Relaxed point defects in CuPSe (Pbcn)

Each is one defect in a periodic cell, named by the atoms that it adds and removes. Nearby atoms may have rearranged, and its site needn't be the most stable one. Unless it was free, the lattice is the bulk crystal's, which may come from another functional.

One Cu vacancy (Cu63P64Se64, charge -1), relaxed in r2SCAN:
191
Lattice="-11.5927 0 12.3149 11.5927 0 12.3149 -11.5927 12.9938 0" pbc="T T T"
Cu -9.794 10.792 0.459
Cu -1.777 4.312 2.624
P 0.139 1.044 2.67
P -5.915 4.282 2.689
Se -7.662 7.768 2.859
Se -9.72 11.018 2.861
Se -1.862 1.969 3.291
Se -3.92 5.22 3.3
Cu -7.578 5.438 3.54
Cu -9.802 8.679 3.538
P -5.669 8.712 3.466
P -11.712 11.968 3.461
Cu -7.583 11.96 3.532
Cu -1.789 2.199 5.691
Cu -4.003 5.427 5.7
Cu -15.596 11.925 5.696
P -5.923 2.213 5.772
P 0.137 5.465 5.773
P -5.925 8.709 5.769
P -11.459 11.965 5.761
Se 1.865 1.982 5.892
Se -7.66 5.221 5.939
Se -9.727 8.471 5.938
Se -7.659 11.725 5.933
Se -3.926 1.271 6.374
Se -1.862 4.526 6.38
Se -3.929 7.769 6.374
Se -13.453 11.022 6.374
P -0.119 1.043 6.531
P -11.723 7.53 6.548
P -5.668 10.778 6.544
Cu 3.997 1.073 6.608
Cu -9.801 4.308 6.632
P -5.667 4.281 6.555
Cu 1.799 4.299 6.615
Cu -7.588 7.562 6.621
Cu -9.798 10.803 6.614
P 0.134 1.035 8.836
Cu -4.007 1.057 8.774
Cu -1.786 4.311 8.777
P -11.465 7.534 8.848
Cu -4.004 7.547 8.773
P 0.131 7.531 8.845
P -17.516 10.781 8.845
Cu -13.38 10.812 8.774
P -5.923 10.773 8.847
Cu -1.785 10.811 8.778
P -5.93 4.285 8.864
Se -7.672 1.287 9.023
Se 3.933 1.269 9.011
Se -9.732 4.532 9.026
Se 1.873 4.517 9.017
Se -7.659 7.746 9.023
Se -9.722 11.015 9.015
Se -1.861 1.97 9.451
Se -3.928 5.222 9.455
Se -13.458 8.477 9.452
Se -1.863 8.47 9.453
Se -15.522 11.72 9.453
Se -3.929 11.716 9.456
P -5.669 2.211 9.631
P 5.927 2.211 9.622
P -11.728 5.477 9.647
P -0.121 5.457 9.626
P -5.67 8.699 9.624
P -11.714 11.958 9.622
Cu 1.796 2.18 9.693
Cu 4.01 5.441 9.694
Cu -9.795 8.675 9.7
Cu -19.176 11.948 9.693
Cu -7.583 11.934 9.696
Cu -9.815 2.199 9.759
Cu -7.587 5.412 9.773
P -5.923 2.21 11.93
Cu -1.787 2.186 11.854
P 5.676 2.209 11.926
Cu -15.571 5.423 11.862
P -11.393 5.437 11.924
Cu -3.982 5.43 11.853
P 0.141 5.457 11.927
P -17.513 8.708 11.927
Cu -13.382 8.686 11.857
P -5.933 8.679 11.925
Cu -1.786 8.683 11.853
Cu -15.595 11.925 11.855
Cu -4.007 11.919 11.858
P 0.131 11.947 11.928
P -11.458 11.953 11.927
Se 1.872 1.971 12.094
Se -9.766 2.051 12.143
Se 3.944 5.22 12.094
Se -9.715 8.452 12.099
Se 1.872 8.466 12.093
Se -19.257 11.728 12.092
Se -7.663 11.713 12.097
Se -7.695 5.097 12.155
Se -3.927 1.265 12.532
Se 7.671 1.265 12.53
Se -13.412 4.522 12.537
Se -1.853 4.516 12.534
Se -15.517 7.765 12.533
Se -3.926 7.763 12.534
Se -13.453 11.015 12.535
Se -1.865 11.007 12.533
P -11.691 1.03 12.68
P -0.122 1.029 12.702
Cu -7.64 1.083 12.731
P -5.661 4.295 12.683
P 5.941 4.279 12.701
P -11.719 7.506 12.686
Cu -7.573 7.455 12.727
P -0.123 7.525 12.701
P -17.263 10.78 12.698
P -5.672 10.758 12.697
Cu 4.011 1.061 12.772
Cu 1.805 4.3 12.775
Cu 4.01 7.558 12.773
Cu -9.801 10.778 12.771
Cu -4.007 1.055 14.931
Cu 7.589 1.051 14.931
Cu -1.787 4.313 14.935
Cu -4.006 7.542 14.933
Cu -15.598 7.55 14.934
Cu -13.38 10.809 14.935
Cu -1.785 10.813 14.933
P 0.13 1.033 15.005
P -5.927 4.288 14.992
Se -9.771 4.575 15.031
P -11.469 7.522 14.991
P 0.129 7.53 15.003
P -17.518 10.784 15.001
P -5.924 10.769 14.998
Se -7.663 7.756 15.15
Se -7.668 1.287 15.156
Se 3.935 1.271 15.173
Se 1.873 4.52 15.177
Se -9.725 11.015 15.173
Se -1.863 1.973 15.612
Se -3.928 5.217 15.614
Se -13.457 8.472 15.607
Se -1.865 8.472 15.609
Se -15.522 11.72 15.613
Se -3.931 11.714 15.609
P -5.673 2.216 15.771
P 5.93 2.211 15.784
Cu -9.809 2.268 15.781
P -11.687 5.45 15.785
Cu -7.64 5.403 15.815
P -0.123 5.46 15.785
Cu -9.8 8.674 15.841
P -5.677 8.697 15.772
Cu -7.582 11.933 15.849
P -11.716 11.957 15.784
Cu 1.794 2.18 15.854
Cu -1.787 2.19 18.014
Cu -4.003 5.428 18.012
Cu -13.38 8.688 18.008
Cu -1.791 8.691 18.01
Cu -15.595 11.925 18.013
P -5.923 2.213 18.074
P 0.132 5.461 18.087
P -5.925 8.705 18.076
P -11.459 11.96 18.087
Se -7.664 5.219 18.231
Se -9.726 8.471 18.244
Se -7.66 11.722 18.25
Se 1.868 1.978 18.254
Se -3.929 1.272 18.689
Se -1.863 4.52 18.693
Se -3.929 7.769 18.69
Se -13.454 11.019 18.693
P -0.124 1.033 18.869
Cu 4.005 1.068 18.938
P -5.672 4.283 18.853
P -11.719 7.529 18.861
Cu -7.588 7.552 18.919
Cu -9.798 10.797 18.932
P -5.668 10.776 18.856
Cu -4.002 1.051 21.09
Cu -1.786 4.317 21.094
Cu -4.004 7.549 21.092
P 0.139 1.044 21.177
P -5.922 4.282 21.157
Se -7.66 7.768 21.324
Se -9.721 11.017 21.332
Se -1.862 1.977 21.768
Se -3.926 5.22 21.772
P -5.668 8.71 21.939
P -11.713 11.959 21.946
Cu -9.798 8.678 22.008
Cu -1.78 2.188 24.17
